Relaxed structures: RbTaSBr4

One point defect at a time was put into RbTaSBr4: Rb interstitial; O interstitial. The perfect cell has 28 atoms. Its lattice was held, and the atoms relaxed.

RbTaSBr4 (C2), relaxed in rVV10:
{"group": "C2", "cell": {"a": 11.996, "b": 5.241, "c": 7.335, "beta": 110.2}, "sites": [["Br", "4c", 0.1502, 0.5027, 0.3316], ["Br", "4c", 0.1643, 0.506, 0.8274], ["Rb", "2a", 0, 0.9952, 0], ["S", "2b", 0, 0.996, 0.5], ["Ta", "2b", 0, 0.4133, 0.5]]}

A neutral Rb interstitial in RbTaSBr4 (C2), 28-atom cell, spin-polarized, relaxed in r2SCAN+D3(BJ):
29
Lattice="-2.1348 5.2082 7.0187 -2.1348 -5.2082 7.0187 12.0489 0 -0.6544" pbc="T T T"
Br 3.252 -0.167 1.238
Br 6.772 0.304 1.541
Ta 4.909 -0.396 3.147
S 4.703 2.657 3.284
S -0.651 -0.048 3.516
Ta -0.821 2.102 3.56
Br 8.573 -2.266 3.724
Br 8.916 2.354 3.792
Br 2.933 -0.218 4.754
Br 6.375 0.305 5.126
Br -0.487 -2.74 5.854
Br 0.108 2.617 5.852
Rb 5.447 -2.593 6.265
Rb 3.89 2.589 6.691
Rb -2.135 0.058 7.019
Rb -2.135 4.902 7.019
Rb 2.333 -2.593 7.117
Br 8.266 -2.74 7.53
Br 7.671 2.617 7.532
Br 1.405 0.305 8.257
Br 4.846 -0.218 8.629
Br -1.137 2.354 9.591
Br -0.794 -2.266 9.66
Ta 8.6 2.102 9.823
S 8.43 -0.048 9.868
S 3.077 2.658 10.098
Ta 2.871 -0.397 10.236
Br 1.008 0.304 11.842
Br 4.527 -0.168 12.144

A neutral Rb interstitial in RbTaSBr4 (C2), 28-atom cell, spin-polarized, relaxed in rVV10:
29
Lattice="-2.138 5.2413 7.0161 -2.138 -5.2413 7.0161 11.9762 0 -0.6817" pbc="T T T"
Br 3.222 -0.149 1.177
Br 6.779 0.26 1.517
Ta 4.86 -0.393 3.131
S 4.727 2.663 3.245
S -0.705 -0.075 3.522
Ta -0.825 2.108 3.558
Br 8.44 -2.324 3.681
Br 8.796 2.405 3.749
Br 2.847 -0.159 4.734
Br 6.34 0.304 5.138
Br -0.556 -2.747 5.914
Br 0.108 2.623 5.89
Rb 5.405 -2.597 6.294
Rb 3.851 2.605 6.674
Rb -2.139 0.092 7.017
Rb -2.138 4.91 7.017
Rb 2.296 -2.596 7.052
Br 8.255 -2.748 7.44
Br 7.592 2.623 7.463
Br 1.36 0.303 8.211
Br 4.854 -0.16 8.614
Br -1.096 2.405 9.604
Br -0.741 -2.324 9.672
S 8.405 -0.074 9.832
Ta 8.525 2.109 9.796
S 2.973 2.664 10.102
Ta 2.841 -0.394 10.217
Br 0.923 0.26 11.832
Br 4.479 -0.151 12.172
